Relaxed point defects in CaTi2SnO6 (Amm2)

Each is one defect in a periodic cell, named by the atoms that it adds and removes. Nearby atoms may have rearranged, and its site needn't be the most stable one. Unless it was free, the lattice is the bulk crystal's, which may come from another functional.

O in place of one Ca atom (Ca7O49Sn8Ti16, charge -4), loosely relaxed in r2SCAN:
80
Lattice="7.4214 7.502 0 7.4214 -7.502 0 7.4214 0 -9.2179" pbc="T T T"
Sn 14.841 -3.866 -9.188
Sn 11.058 3.562 -9.115
Sn 18.626 3.562 -9.116
O 9.438 -1.57 -8.378
O 9.858 1.686 -8.375
O 19.828 1.685 -8.371
O 12.827 5.932 -8.378
O 13.004 -1.43 -8.296
O 16.681 -1.427 -8.296
O 12.97 1.467 -8.311
O 16.718 1.467 -8.307
O 14.84 -5.688 -7.841
Ti 13.228 -5.669 -6.772
Ti 9.029 1.833 -6.778
Ti 9.281 -1.882 -6.693
Ti 12.985 5.621 -6.692
Ti 12.99 -1.895 -6.615
Ti 16.695 -1.896 -6.615
Ti 12.953 1.84 -6.591
Ti 16.738 1.838 -6.587
O 9.278 -3.781 -6.287
O 13.028 -3.8 -6.332
O 9.233 3.702 -6.333
O 12.99 3.722 -6.288
O 7.423 -1.853 -6.075
O 11.131 -1.812 -6.018
O 14.843 -1.808 -5.965
O 14.845 1.751 -5.979
O 11.134 5.686 -6.019
O 11.119 -5.732 -5.942
O 5.62 -0.007 -5.945
O 9.224 -0.004 -5.95
O 11.154 1.772 -5.945
O 12.992 -0.039 -5.81
O 16.697 -0.041 -5.806
O 7.42 1.815 -5.488
Sn 11.189 -7.461 -4.655
Sn 11.077 0.047 -4.657
Ca 11.145 -3.788 -4.614
Sn 7.424 -0.061 -4.591
Sn 14.842 -0.004 -4.591
Ca 11.121 3.714 -4.615
Ca 14.844 3.733 -4.616
Ca 7.421 3.786 -4.456
O 9.281 -5.265 -3.733
O 5.563 -2.363 -3.738
O 9.279 -2.363 -3.738
O 12.945 -2.323 -3.725
O 12.984 2.237 -3.731
O 5.492 2.296 -3.65
O 9.35 2.296 -3.652
O 9.318 5.177 -3.727
Ti 9.251 -5.678 -2.016
Ti 5.56 -1.943 -2.03
Ti 9.28 -1.943 -2.03
Ti 12.966 -1.909 -2.006
Ti 13.013 1.824 -2.015
Ti 5.55 1.884 -1.964
Ti 9.29 1.883 -1.964
Ti 9.297 5.592 -2.008
O 1.927 -0.03 -1.819
O 12.913 -0.029 -1.819
O 5.577 -0.021 -1.65
O 9.265 -0.02 -1.649
O 7.421 5.406 -1.553
O 7.422 -5.467 -1.513
O 3.73 -1.962 -1.474
O 7.421 -1.953 -1.496
O 11.112 -1.961 -1.474
O 3.711 1.943 -1.429
O 11.13 1.942 -1.429
O 7.421 1.968 -1.369
O 5.542 -3.776 -1.211
O 9.3 -3.776 -1.212
O 5.539 3.723 -1.186
O 9.303 3.722 -1.186
Ca 3.71 -0.054 -0.026
Ca 11.135 -0.054 -0.029
Ca 7.421 -0.034 -0.03
Sn 7.42 3.823 -0.036

O in place of one Ca atom (Ca7O49Sn8Ti16, charge -3, atomic moments summing to 0.8 μB), loosely relaxed in r2SCAN:
80
Lattice="7.4214 7.502 0 7.4214 -7.502 0 7.4214 0 -9.2179" pbc="T T T"
Ca 14.844 -0.04 -9.203
Sn 11.094 3.579 -9.11
Sn 18.589 3.583 -9.112
O 9.445 -1.602 -8.395
O 9.801 1.629 -8.388
O 19.888 1.631 -8.388
O 12.821 5.901 -8.395
O 13.028 -1.476 -8.29
O 16.657 -1.476 -8.289
O 12.959 1.457 -8.302
O 16.729 1.457 -8.3
O 14.844 -5.25 -7.857
Ti 13.191 -5.616 -6.775
Ti 9.074 1.885 -6.776
Ti 9.28 -1.88 -6.702
Ti 12.983 5.622 -6.701
Ti 12.983 -1.879 -6.591
Ti 16.699 -1.88 -6.589
Ti 12.944 1.845 -6.585
Ti 16.748 1.842 -6.583
O 9.284 -3.779 -6.276
O 12.985 -3.766 -6.288
O 9.278 3.735 -6.286
O 12.981 3.724 -6.277
O 7.421 -1.858 -6.075
O 11.156 -5.718 -5.97
O 11.116 -1.796 -6.012
O 14.841 -1.807 -5.959
O 5.632 0.002 -5.984
O 9.213 0.002 -5.984
O 11.114 1.785 -5.972
O 14.846 1.757 -5.989
O 11.147 5.707 -6.012
O 12.976 -0.025 -5.797
O 16.71 -0.026 -5.793
O 7.422 1.784 -5.587
Sn 11.219 -7.45 -4.671
Sn 11.047 0.052 -4.673
Ca 11.149 -3.782 -4.609
Sn 7.421 -0.06 -4.634
Sn 14.841 0.007 -4.602
Ca 11.116 3.721 -4.611
Ca 14.844 3.733 -4.625
Ca 7.42 3.76 -4.484
O 9.313 -5.277 -3.736
O 5.575 -2.365 -3.708
O 9.268 -2.365 -3.707
O 12.95 -2.328 -3.719
O 12.95 2.226 -3.739
O 5.539 2.283 -3.658
O 9.303 2.284 -3.659
O 9.311 5.174 -3.718
Ti 9.282 -5.71 -2.03
Ti 5.547 -1.928 -2.009
Ti 9.298 -1.927 -2.008
Ti 12.977 -1.928 -2.003
Ti 12.98 1.792 -2.033
Ti 5.566 1.875 -1.971
Ti 9.274 1.876 -1.972
Ti 9.287 5.575 -2.002
O 1.954 -0.046 -1.825
O 12.885 -0.045 -1.828
O 5.584 -0.038 -1.643
O 9.258 -0.037 -1.643
O 7.42 -5.483 -1.548
O 3.738 -2.011 -1.459
O 11.106 -2.011 -1.457
O 7.421 5.418 -1.54
O 7.422 -2.006 -1.406
O 3.72 1.949 -1.43
O 11.122 1.95 -1.43
O 7.42 1.941 -1.348
O 5.571 -3.8 -1.161
O 9.272 -3.799 -1.161
O 5.555 3.707 -1.189
O 9.286 3.708 -1.188
Sn 7.422 -3.863 -0.139
Ca 3.712 -0.073 -0.011
Ca 11.133 -0.072 -0.012
Sn 7.419 3.818 -0.015
